Relaxed structures from a DFT study of an O vacancy near the interface of monoclinic ZrO2(001) on amorphous SiO2

They can include metastable forms and reference structures, such as a clean host or a free molecule. Learned potentials proposed many of the starting structures, and made any amorphous part.

A periodic cell (O177Si39Zr50, charge +1, net moment 1 μB), relaxed in r2SCAN:
266
Lattice="11.5549 0 0 0.1303 11.6515 0 0 0 26.6745" pbc="T T T"
O 10.613 1.856 0.104
O 0.566 4.126 0.052
O 2.916 8.719 0.079
O 8.032 8.903 0.087
O 3.493 11.423 0.064
O 1.212 6.809 0.209
O 6.228 4.199 0.306
O 2.814 2.302 0.49
O 9.75 5.36 0.527
O 0.611 9.387 0.49
O 7.525 0.275 0.608
Zr 5.758 11.483 0.626
O 5.503 7.069 0.766
Zr 3.572 6.83 0.956
Zr 10.096 9.085 0.971
Zr 0.817 2.259 1.237
Zr 7.842 4.535 1.235
Zr 9.209 0.798 1.396
Zr 4.775 3.219 1.374
Zr 2.439 10.186 1.544
Zr 0.149 5.64 1.584
Zr 6.881 8.063 1.662
O 1.214 0.325 1.791
O 8.393 2.723 1.828
O 3.659 4.936 1.763
O 5.915 9.823 1.888
O 10.756 7.434 2.036
O 5.512 1.477 2.372
O 10.209 10.793 2.417
O 7.809 6.228 2.471
O 0.914 3.824 2.556
O 3.314 8.443 2.582
O 8.697 8.744 2.732
O 10.915 1.764 2.766
O 6.353 4.057 2.84
O 1.718 6.328 2.846
O 3.889 11.057 2.798
O 3.537 2.873 3.219
O 10.397 5.167 3.237
O 8.188 0.57 3.288
O 1.246 9.819 3.279
O 5.934 7.658 3.508
Zr 0.215 0.009 3.684
Zr 7.203 2.324 3.703
Zr 2.653 4.661 3.725
Zr 9.579 7.043 3.732
Zr 4.88 9.44 3.768
Zr 4.001 1.076 4.02
Zr 1.788 8.018 4.145
Zr 8.739 10.406 4.105
Zr 10.945 3.399 4.164
Zr 6.373 5.751 4.174
O 1.949 0.788 4.445
O 4.363 5.441 4.506
O 6.712 10.129 4.492
O 8.933 3.043 4.561
O 11.323 7.607 4.627
O 5.894 1.344 5.065
O 1.299 3.687 5.124
O 8.273 5.999 5.146
O 10.616 10.658 5.084
O 3.662 8.338 5.192
O 11.243 1.497 5.394
O 6.663 3.826 5.417
O 9.029 8.474 5.408
O 4.413 10.825 5.389
O 2.092 6.141 5.474
O 3.605 2.112 5.896
O 10.57 4.468 5.984
O 1.366 9.092 5.958
O 8.334 11.45 5.955
O 5.997 6.672 6.088
Zr 1.604 1.768 6.321
Zr 6.326 11.081 6.334
Zr 8.545 4.095 6.385
Zr 3.962 6.428 6.425
Zr 10.933 8.718 6.389
Zr 5.341 2.789 6.72
Zr 9.953 0.457 6.754
Zr 0.766 5.125 6.812
Zr 7.752 7.43 6.81
Zr 3.126 9.758 6.779
O 6.763 9.225 7.134
O 2.166 11.57 7.116
O 9.062 2.304 7.249
O 4.386 4.586 7.174
O 11.444 6.954 7.326
O 6.237 1.097 7.733
O 1.63 3.413 7.744
O 10.939 10.406 7.709
O 8.633 5.726 7.818
O 4.012 8.056 7.822
O 0.089 1.319 8.03
O 7.061 3.667 8.04
O 4.816 10.646 7.995
O 2.471 5.97 8.14
O 9.428 8.283 8.08
O 4.229 2.454 8.515
O 8.845 0.126 8.582
O 1.996 9.397 8.595
O 11.188 4.754 8.677
O 6.71 7.128 8.741
Zr 7.909 1.917 9.006
Zr 3.329 4.238 9.02
Zr 5.721 8.933 8.985
Zr 1.099 11.252 8.963
Zr 10.31 6.601 9.126
Zr 4.695 0.658 9.346
Zr 0.085 2.931 9.406
Zr 7.185 5.259 9.44
Zr 9.457 9.959 9.395
Zr 2.491 7.648 9.499
O 2.704 0.301 9.762
O 7.443 9.688 9.755
O 5.128 4.988 9.856
O 9.665 2.451 10.011
O 0.546 7.093 10.056
O 1.91 3.317 10.344
O 11.359 10.241 10.287
O 6.516 0.911 10.417
O 9.021 5.474 10.486
O 4.454 7.847 10.46
O 7.325 3.369 10.626
O 5.151 10.329 10.604
O 0.463 1.053 10.662
O 2.865 5.653 10.791
O 9.787 8.046 10.763
O 4.214 1.9 11.04
O 9.036 11.092 11.19
O 2.127 8.842 11.251
O 11.244 3.979 11.38
O 6.789 6.203 11.527
Zr 4.835 6.058 11.571
Zr 2.336 1.263 11.668
Zr 9.148 3.643 11.687
Zr 7.101 10.602 11.665
Zr 0.115 8.398 11.774
Zr 10.678 0.041 11.931
Zr 1.413 4.731 11.946
Zr 5.96 2.23 12.035
Zr 3.917 9.508 12.026
O 3.059 11.204 12.336
Zr 8.484 7.145 12.372
O 7.577 8.841 12.356
O 4.861 4.127 12.684
O 1.389 6.838 12.749
O 11.043 9.957 12.786
O 9.66 1.721 12.926
O 2.378 3.099 12.904
O 7.271 0.65 12.981
O 3.967 7.526 13.075
O 0.721 0.673 13.25
O 7.575 3.096 13.167
O 9.429 4.94 13.221
O 10.542 7.167 13.188
O 5.527 10.418 13.209
O 4.819 1.365 13.503
Si 3.622 3.813 13.698
Si 8.249 1.722 13.754
Si 2.639 6.897 13.777
O 2.887 5.284 13.85
Si 10.685 5.685 13.901
Si 5.21 11.615 14.29
O 8.194 7.029 14.367
O 1.578 9.92 14.355
Si 0.859 11.412 14.575
O 3.912 3.231 15.125
O 3.96 11.018 15.11
O 10.898 11.164 15.147
O 2.275 7.538 15.203
O 8.193 1.68 15.375
O 6.141 0.199 15.487
O 10.872 5.406 15.483
O 9.077 9.205 15.61
Si 1.598 8.939 15.667
O 1.587 0.424 15.793
Si 8.402 7.724 15.795
O 11.611 8.794 16.098
Si 10.43 9.924 16.103
Si 6.885 1.342 16.334
Si 2.985 11.216 16.363
O 6.98 7.843 16.522
O 5.998 2.699 16.573
Si 4.593 3.516 16.561
O 4.695 5.13 16.699
O 2.464 9.722 16.795
O 9.309 6.87 16.86
Si 10.559 5.876 17.043
O 3.554 0.343 17.578
O 3.512 2.992 17.629
O 0.327 6.625 17.575
O 4.718 7.699 17.633
O 10.26 10.508 17.578
O 7.236 0.728 17.787
Si 6.218 8.324 17.845
Si 4.302 6.148 17.918
O 6.434 9.914 17.947
O 10.277 4.715 18.178
O 2.743 6.067 18.266
Si 3.133 1.655 18.445
O 1.558 1.558 18.75
Si 7.096 11.124 18.804
Si 1.303 6.461 18.854
O 5.168 5.6 19.165
Si 10.138 10.716 19.167
O 6.754 7.701 19.252
O 8.54 10.779 19.486
O 10.803 0.41 19.572
Si 10.889 4.422 19.697
O 1.379 7.839 19.672
O 4.041 1.704 19.76
O 0.696 5.299 19.8
Si 0.43 1.456 19.916
O 10.873 9.493 19.944
O 5.985 11.414 19.942
O 11.256 2.885 19.979
Si 6.243 6.399 20.063
O 7.486 5.433 20.351
Si 0.762 9.038 20.538
O 1.85 10.251 20.509
Si 4.88 0.757 20.758
O 9.893 4.832 20.91
O 1.218 1.019 21.288
O 5.498 6.78 21.459
O 5.92 1.692 21.56
Si 8.438 4.99 21.576
O 3.852 11.643 21.635
Si 2.243 11.345 21.659
O 5.305 4.184 22.03
O 0.573 8.593 22.091
O 7.838 3.581 22.183
Si 6.332 2.989 22.411
Si 5.112 5.694 22.596
O 8.414 6.178 22.71
O 1.764 10.698 23.09
O 3.625 5.824 23.159
Si 0.785 9.423 23.464
O 6.118 2.485 23.947
O 6.104 5.881 23.864
Si 7.513 6.628 24.003
O 10.914 9.911 24.027
O 7.26 8.203 24.269
O 10.23 0.709 24.395
O 1.757 4.699 24.419
O 11.36 3.005 24.474
O 8.403 10.476 24.537
O 3.576 1.453 24.63
Si 3.273 5.189 24.614
O 1.368 8.467 24.634
O 10.84 5.535 24.811
Si 4.861 2.444 24.942
Si 9.924 10.861 24.857
O 4.205 3.912 25.006
Si 0.37 4.385 25.114
Si 11.21 1.624 25.255
O 8.259 6.053 25.331
Si 7.397 9.457 25.308
O 1.154 1.064 25.7
O 6.056 10.246 25.734
O 3.495 6.248 25.764
Si 9.798 6.252 25.816
Si 2.787 1.099 26.008
O 10.243 7.765 26.06
Si 1.414 8.29 26.235
O 5.286 1.845 26.407
O 10.069 10.858 26.48

A periodic cell (O177Si39Zr50, charge +2), relaxed in HSE06:
266
Lattice="11.5549 0 0 0.1303 11.6515 0 0 0 26.6745" pbc="T T T"
O 10.596 1.84 0.133
O 0.538 4.114 0.083
O 2.894 8.704 0.12
O 8.016 8.908 0.117
O 3.477 11.414 0.1
O 1.188 6.802 0.241
O 6.203 4.172 0.34
O 2.8 2.291 0.534
O 0.597 9.377 0.521
O 7.512 0.273 0.645
O 9.741 5.341 0.582
Zr 5.758 11.48 0.627
O 5.47 7.072 0.821
Zr 3.546 6.824 0.99
Zr 10.082 9.082 0.982
Zr 0.799 2.256 1.251
Zr 7.809 4.528 1.253
Zr 9.19 0.803 1.416
Zr 4.756 3.21 1.4
Zr 0.134 5.637 1.606
Zr 2.425 10.185 1.564
Zr 6.862 8.066 1.674
O 1.198 0.321 1.812
O 8.368 2.721 1.843
O 3.651 4.927 1.8
O 5.891 9.819 1.897
O 10.731 7.424 2.049
O 5.497 1.488 2.397
O 10.187 10.803 2.428
O 7.791 6.229 2.481
O 0.902 3.823 2.574
O 3.296 8.455 2.607
O 8.687 8.746 2.733
O 10.912 1.769 2.775
O 1.72 6.33 2.846
O 3.874 11.054 2.824
O 6.353 4.062 2.859
O 8.186 0.578 3.313
O 3.537 2.873 3.255
O 10.411 5.176 3.276
O 1.242 9.826 3.298
O 5.933 7.664 3.525
Zr 0.206 0.007 3.674
Zr 7.189 2.323 3.704
Zr 2.646 4.658 3.717
Zr 9.564 7.041 3.721
Zr 4.868 9.437 3.764
Zr 3.991 1.071 4.029
Zr 1.772 8.017 4.142
Zr 8.724 10.404 4.096
Zr 10.931 3.397 4.168
Zr 6.358 5.757 4.174
O 1.938 0.801 4.445
O 4.354 5.445 4.512
O 6.703 10.133 4.493
O 8.921 3.063 4.552
O 11.309 7.63 4.607
O 5.878 1.339 5.067
O 1.285 3.675 5.137
O 8.252 5.992 5.146
O 10.598 10.65 5.072
O 3.642 8.329 5.193
O 11.234 1.48 5.382
O 6.653 3.807 5.423
O 9.015 8.456 5.391
O 4.41 10.804 5.391
O 2.08 6.118 5.454
O 3.602 2.081 5.928
O 10.565 4.434 6.003
O 1.358 9.057 5.968
O 8.332 11.419 5.964
O 5.987 6.664 6.088
Zr 1.597 1.757 6.297
Zr 10.918 8.716 6.348
Zr 6.323 11.064 6.316
Zr 8.534 4.102 6.361
Zr 3.951 6.426 6.393
Zr 9.949 0.451 6.715
Zr 5.341 2.771 6.715
Zr 0.77 5.104 6.786
Zr 7.74 7.425 6.79
Zr 3.115 9.749 6.761
O 6.756 9.209 7.141
O 2.124 11.546 7.077
O 9.04 2.29 7.208
O 4.387 4.579 7.172
O 11.4 6.913 7.263
O 6.234 1.088 7.702
O 1.633 3.407 7.749
O 10.928 10.411 7.667
O 8.61 5.725 7.804
O 4 8.05 7.801
O 0.087 1.338 8.008
O 7.057 3.665 8.035
O 9.432 8.286 8.038
O 4.816 10.621 7.977
O 2.461 5.975 8.084
O 8.878 0.141 8.578
O 4.269 2.456 8.559
O 2.015 9.407 8.59
O 11.214 4.747 8.702
O 6.692 7.105 8.732
Zr 7.948 1.924 8.946
Zr 1.072 11.231 8.904
Zr 3.327 4.239 8.954
Zr 10.312 6.579 9.027
Zr 5.688 8.895 8.965
Zr 4.707 0.62 9.304
Zr 9.435 9.965 9.342
Zr 0.111 2.91 9.394
Zr 7.1 5.254 9.425
Zr 2.474 7.635 9.456
O 2.689 0.294 9.691
O 7.441 9.621 9.764
O 5.09 4.938 9.898
O 9.695 2.549 9.985
O 0.495 7.175 9.964
O 11.308 10.244 10.221
O 6.593 0.868 10.302
O 1.952 3.256 10.352
O 4.395 7.806 10.435
O 8.954 5.519 10.474
O 0.437 1.026 10.612
O 7.372 3.346 10.596
O 5.163 10.285 10.566
O 2.82 5.628 10.684
O 9.741 8.021 10.686
O 4.305 1.651 11.101
O 2.076 8.777 11.246
O 9.008 11.029 11.193
O 6.673 6.196 11.527
Zr 2.311 1.172 11.581
O 11.302 3.998 11.55
Zr 7.09 10.54 11.636
Zr 9.228 3.69 11.704
Zr 4.702 5.946 11.671
Zr 6.126 2.225 11.83
Zr 0.097 8.309 11.76
Zr 10.805 11.632 11.877
Zr 1.6 4.603 11.956
Zr 8.475 7.132 12.029
Zr 3.869 9.474 11.954
O 2.99 11.148 12.3
O 7.522 8.769 12.393
O 4.971 3.881 12.562
O 1.24 6.691 12.736
O 11.081 9.91 12.704
O 7.206 0.693 12.916
O 9.658 1.673 12.873
O 2.49 2.898 12.9
O 3.88 7.643 13.021
O 7.647 3.096 13.098
O 5.466 10.585 13.124
O 0.675 0.59 13.211
O 9.219 5.148 13.159
O 10.337 7.284 13.207
O 3.14 5.332 13.358
O 4.737 1.588 13.622
Si 3.959 3.102 13.603
Si 8.254 1.707 13.7
Si 2.597 6.837 13.653
Si 5.021 0.047 14.268
Si 9.825 6.139 14.281
O 1.55 9.825 14.309
Si 0.804 11.302 14.52
O 8.48 6.881 14.841
O 3.867 3.495 15.12
O 2.224 7.415 15.113
O 10.843 11.046 15.092
O 3.889 11.136 15.054
O 8.176 1.678 15.317
O 6.108 0.25 15.425
O 10.631 5.497 15.536
Si 1.608 8.834 15.611
O 1.477 0.306 15.781
O 9.068 9.216 15.942
O 11.634 8.739 16.121
Si 8.484 7.736 16.23
Si 10.499 9.915 16.207
Si 6.868 1.377 16.289
Si 2.918 11.167 16.333
O 5.974 2.727 16.49
Si 4.573 3.562 16.567
O 2.532 9.619 16.689
O 6.992 7.766 16.751
O 4.731 5.14 16.854
Si 10.587 5.835 17.182
O 9.413 6.942 17.292
O 3.446 0.278 17.572
O 3.502 2.921 17.576
O 0.463 6.456 17.556
O 10.518 10.598 17.642
O 7.211 0.755 17.732
O 4.692 7.715 17.755
O 6.404 9.954 17.948
Si 6.164 8.369 17.997
Si 4.338 6.151 18.064
O 10.319 4.653 18.283
Si 3.104 1.617 18.432
O 2.802 6.024 18.468
O 1.541 1.579 18.792
Si 7.112 11.163 18.777
Si 1.33 6.434 18.929
Si 10.197 10.771 19.211
O 5.249 5.653 19.288
O 6.689 7.846 19.438
O 8.58 10.804 19.38
O 1.315 7.867 19.638
O 10.797 0.468 19.692
O 4.048 1.653 19.718
Si 10.911 4.419 19.825
O 0.678 5.346 19.921
Si 0.465 1.472 20.006
O 10.863 9.542 20.028
O 6.057 11.456 19.955
O 11.326 2.909 20.134
Si 6.262 6.492 20.21
O 7.538 5.568 20.461
O 1.867 10.232 20.536
Si 0.756 9.043 20.571
Si 4.896 0.757 20.753
O 9.892 4.82 21.012
O 1.283 1 21.339
O 5.885 1.733 21.561
O 5.491 6.828 21.595
O 3.894 11.611 21.629
Si 8.441 5.011 21.671
Si 2.287 11.312 21.686
O 5.285 4.216 22.074
O 0.595 8.572 22.116
O 7.804 3.597 22.213
Si 6.299 3.007 22.437
Si 5.092 5.704 22.684
O 8.425 6.152 22.844
O 1.809 10.659 23.113
O 3.601 5.829 23.225
Si 0.806 9.406 23.486
O 6.077 2.479 23.962
O 6.083 5.853 23.954
O 10.938 9.916 24.039
Si 7.485 6.607 24.099
O 7.23 8.183 24.329
O 10.224 0.696 24.423
O 11.335 2.995 24.505
O 1.717 4.704 24.455
O 8.414 10.441 24.54
O 3.55 1.433 24.665
Si 3.234 5.173 24.662
O 1.361 8.453 24.67
O 10.79 5.513 24.857
Si 9.929 10.843 24.868
Si 4.828 2.43 24.965
O 4.159 3.889 25.041
Si 0.334 4.375 25.147
Si 11.192 1.615 25.285
Si 7.394 9.456 25.332
O 8.214 6.048 25.447
O 6.064 10.264 25.748
O 1.139 1.079 25.751
O 3.465 6.212 25.827
Si 9.771 6.234 25.876
Si 2.775 1.093 26.05
O 10.217 7.748 26.103
Si 1.396 8.28 26.268
O 5.256 1.831 26.431
O 10.053 10.837 26.493

A periodic cell (O177Si39Zr50, charge +1, net moment 1 μB), relaxed in HSE06:
266
Lattice="11.5549 0 0 0.1303 11.6515 0 0 0 26.6745" pbc="T T T"
O 10.599 1.842 0.131
O 0.537 4.118 0.08
O 2.889 8.709 0.114
O 8.014 8.909 0.111
O 3.481 11.42 0.093
O 1.182 6.804 0.231
O 6.212 4.179 0.337
O 2.798 2.299 0.526
O 0.592 9.382 0.519
O 7.513 0.277 0.64
O 9.737 5.345 0.57
Zr 5.758 11.489 0.645
O 5.462 7.082 0.815
Zr 3.539 6.829 0.997
Zr 10.078 9.086 0.986
Zr 0.8 2.259 1.256
Zr 7.814 4.528 1.258
Zr 9.19 0.806 1.421
Zr 4.764 3.216 1.406
Zr 0.132 5.641 1.608
Zr 2.427 10.191 1.565
Zr 6.859 8.064 1.676
O 1.201 0.327 1.804
O 8.374 2.723 1.838
O 3.655 4.929 1.787
O 5.897 9.822 1.892
O 10.726 7.425 2.036
O 5.498 1.484 2.387
O 10.187 10.802 2.42
O 7.789 6.23 2.476
O 0.902 3.826 2.57
O 3.299 8.459 2.597
O 8.686 8.748 2.727
O 10.913 1.77 2.772
O 1.728 6.335 2.825
O 3.88 11.058 2.814
O 6.354 4.058 2.856
O 3.545 2.88 3.248
O 8.189 0.582 3.308
O 10.412 5.181 3.268
O 1.247 9.834 3.289
O 5.934 7.668 3.519
Zr 0.212 0.015 3.679
Zr 7.194 2.327 3.716
Zr 2.646 4.664 3.717
Zr 9.564 7.048 3.726
Zr 4.872 9.444 3.768
Zr 3.992 1.077 4.035
Zr 1.776 8.021 4.141
Zr 8.726 10.406 4.101
Zr 10.931 3.401 4.176
Zr 6.361 5.758 4.18
O 1.941 0.808 4.435
O 8.922 3.069 4.546
O 4.356 5.448 4.496
O 6.706 10.139 4.483
O 11.311 7.641 4.589
O 5.883 1.348 5.061
O 1.29 3.684 5.128
O 8.257 6 5.139
O 10.605 10.661 5.063
O 3.645 8.34 5.179
O 11.24 1.489 5.377
O 6.658 3.816 5.421
O 2.082 6.127 5.427
O 9.02 8.464 5.381
O 4.417 10.815 5.382
O 3.604 2.085 5.92
O 10.565 4.434 5.997
O 1.36 9.062 5.953
O 8.338 11.42 5.957
O 5.987 6.666 6.076
Zr 1.598 1.767 6.308
Zr 10.921 8.719 6.349
Zr 6.327 11.066 6.323
Zr 8.533 4.107 6.376
Zr 3.947 6.428 6.39
Zr 9.956 0.456 6.723
Zr 5.343 2.778 6.725
Zr 0.777 5.109 6.787
Zr 7.736 7.428 6.798
Zr 3.115 9.758 6.762
O 6.759 9.214 7.127
O 2.132 11.559 7.065
O 9.041 2.292 7.194
O 4.39 4.582 7.155
O 11.396 6.915 7.238
O 6.239 1.085 7.696
O 1.634 3.408 7.738
O 10.935 10.41 7.658
O 8.606 5.728 7.798
O 4 8.053 7.778
O 0.094 1.339 8.006
O 7.059 3.661 8.036
O 2.463 5.979 8.043
O 9.433 8.291 8.024
O 4.82 10.625 7.97
O 8.883 0.14 8.569
O 4.275 2.46 8.553
O 2.018 9.431 8.566
O 11.23 4.759 8.687
O 6.689 7.113 8.719
Zr 1.086 11.242 8.906
Zr 7.955 1.93 8.951
Zr 3.34 4.254 8.968
Zr 10.311 6.585 9.024
Zr 5.682 8.905 8.974
Zr 4.727 0.626 9.315
Zr 9.439 9.964 9.34
Zr 0.137 2.93 9.413
Zr 2.485 7.639 9.447
Zr 7.086 5.265 9.459
O 2.712 0.294 9.687
O 7.447 9.622 9.753
O 5.082 4.919 9.879
O 0.474 7.223 9.93
O 9.709 2.53 9.966
O 11.312 10.25 10.211
O 6.621 0.875 10.298
O 2.002 3.249 10.33
O 4.383 7.888 10.4
O 9 5.5 10.456
O 0.464 1.022 10.608
O 7.395 3.341 10.595
O 2.746 5.774 10.617
O 5.19 10.325 10.565
O 9.724 8.019 10.674
O 4.339 1.656 11.11
O 2.064 8.799 11.231
O 9.022 11.021 11.191
O 11.344 3.93 11.489
O 6.715 6.134 11.481
Zr 2.337 1.177 11.583
Zr 7.1 10.534 11.633
Zr 9.287 3.689 11.682
Zr 4.631 5.872 11.704
Zr 0.093 8.311 11.747
Zr 6.162 2.237 11.844
Zr 1.687 4.635 11.938
Zr 3.874 9.462 11.928
Zr 10.825 11.631 11.867
Zr 8.449 7.104 12.006
O 3.02 11.153 12.305
O 7.515 8.752 12.375
O 5.047 3.828 12.678
O 11.104 9.917 12.706
O 1.232 6.728 12.754
O 7.224 0.687 12.922
O 9.695 1.634 12.887
O 2.527 2.869 12.908
O 3.859 7.679 13.034
O 7.71 3.087 13.093
O 5.491 10.543 13.133
O 0.693 0.587 13.209
O 9.274 5.137 13.151
O 10.327 7.309 13.209
O 3.139 5.366 13.379
Si 3.983 3.028 13.627
O 4.737 1.518 13.654
Si 8.286 1.692 13.696
Si 2.586 6.87 13.666
Si 9.845 6.149 14.266
O 1.558 9.824 14.33
Si 5.168 11.64 14.281
Si 0.821 11.305 14.515
O 8.485 6.856 14.847
O 3.835 3.442 15.141
O 2.223 7.417 15.145
O 3.927 11.053 15.092
O 10.863 11.055 15.104
O 8.185 1.665 15.318
O 6.131 0.21 15.437
O 10.647 5.516 15.537
Si 1.601 8.834 15.628
O 1.512 0.317 15.764
O 9.066 9.216 15.928
O 11.622 8.732 16.125
Si 8.489 7.732 16.217
Si 10.498 9.915 16.198
Si 6.876 1.357 16.281
Si 2.927 11.152 16.339
O 5.972 2.703 16.486
Si 4.572 3.542 16.563
O 6.998 7.767 16.742
O 2.498 9.623 16.729
O 4.732 5.125 16.837
Si 10.593 5.847 17.175
O 9.416 6.953 17.297
O 3.452 0.279 17.575
O 3.518 2.929 17.61
O 0.466 6.465 17.567
O 10.505 10.594 17.64
O 7.217 0.749 17.737
O 4.697 7.704 17.744
Si 4.341 6.137 18.045
Si 6.167 8.361 17.987
O 6.403 9.948 17.956
O 10.325 4.661 18.277
Si 3.107 1.612 18.437
O 2.808 6.017 18.466
O 1.54 1.576 18.79
Si 7.114 11.159 18.777
Si 1.338 6.43 18.93
Si 10.196 10.764 19.208
O 5.254 5.638 19.269
O 6.69 7.834 19.429
O 8.579 10.797 19.39
O 1.329 7.86 19.649
O 10.798 0.462 19.692
O 4.037 1.64 19.734
Si 10.913 4.42 19.817
O 0.685 5.34 19.922
Si 0.465 1.47 20.001
O 10.87 9.536 20.022
O 6.06 11.453 19.96
O 11.322 2.906 20.127
Si 6.259 6.479 20.195
O 7.535 5.556 20.45
O 1.871 10.232 20.536
Si 0.762 9.04 20.571
Si 4.898 0.751 20.76
O 9.892 4.82 21.005
O 1.285 1 21.335
O 5.888 1.731 21.564
O 5.483 6.819 21.576
O 3.898 11.603 21.64
Si 8.441 5.013 21.664
Si 2.289 11.312 21.688
O 5.284 4.213 22.072
O 0.595 8.574 22.115
O 7.804 3.6 22.212
Si 6.3 3.008 22.439
Si 5.09 5.705 22.677
O 8.421 6.165 22.826
O 1.805 10.661 23.111
O 3.599 5.833 23.22
Si 0.8 9.411 23.486
O 6.086 5.863 23.94
O 6.08 2.483 23.964
O 10.929 9.924 24.024
Si 7.486 6.622 24.088
O 7.225 8.196 24.319
O 10.224 0.701 24.42
O 11.336 2.998 24.504
O 1.718 4.704 24.451
O 8.409 10.448 24.536
O 3.552 1.443 24.662
Si 3.234 5.181 24.663
O 1.353 8.46 24.668
O 10.793 5.518 24.849
Si 9.924 10.848 24.866
Si 4.83 2.438 24.968
O 4.166 3.9 25.029
Si 0.334 4.379 25.147
Si 11.195 1.618 25.285
Si 7.388 9.465 25.334
O 8.219 6.058 25.426
O 1.142 1.076 25.736
O 6.061 10.275 25.748
O 3.463 6.223 25.822
Si 9.774 6.243 25.868
Si 2.775 1.098 26.047
O 10.217 7.757 26.09
Si 1.391 8.285 26.268
O 5.258 1.841 26.431
O 10.053 10.839 26.486
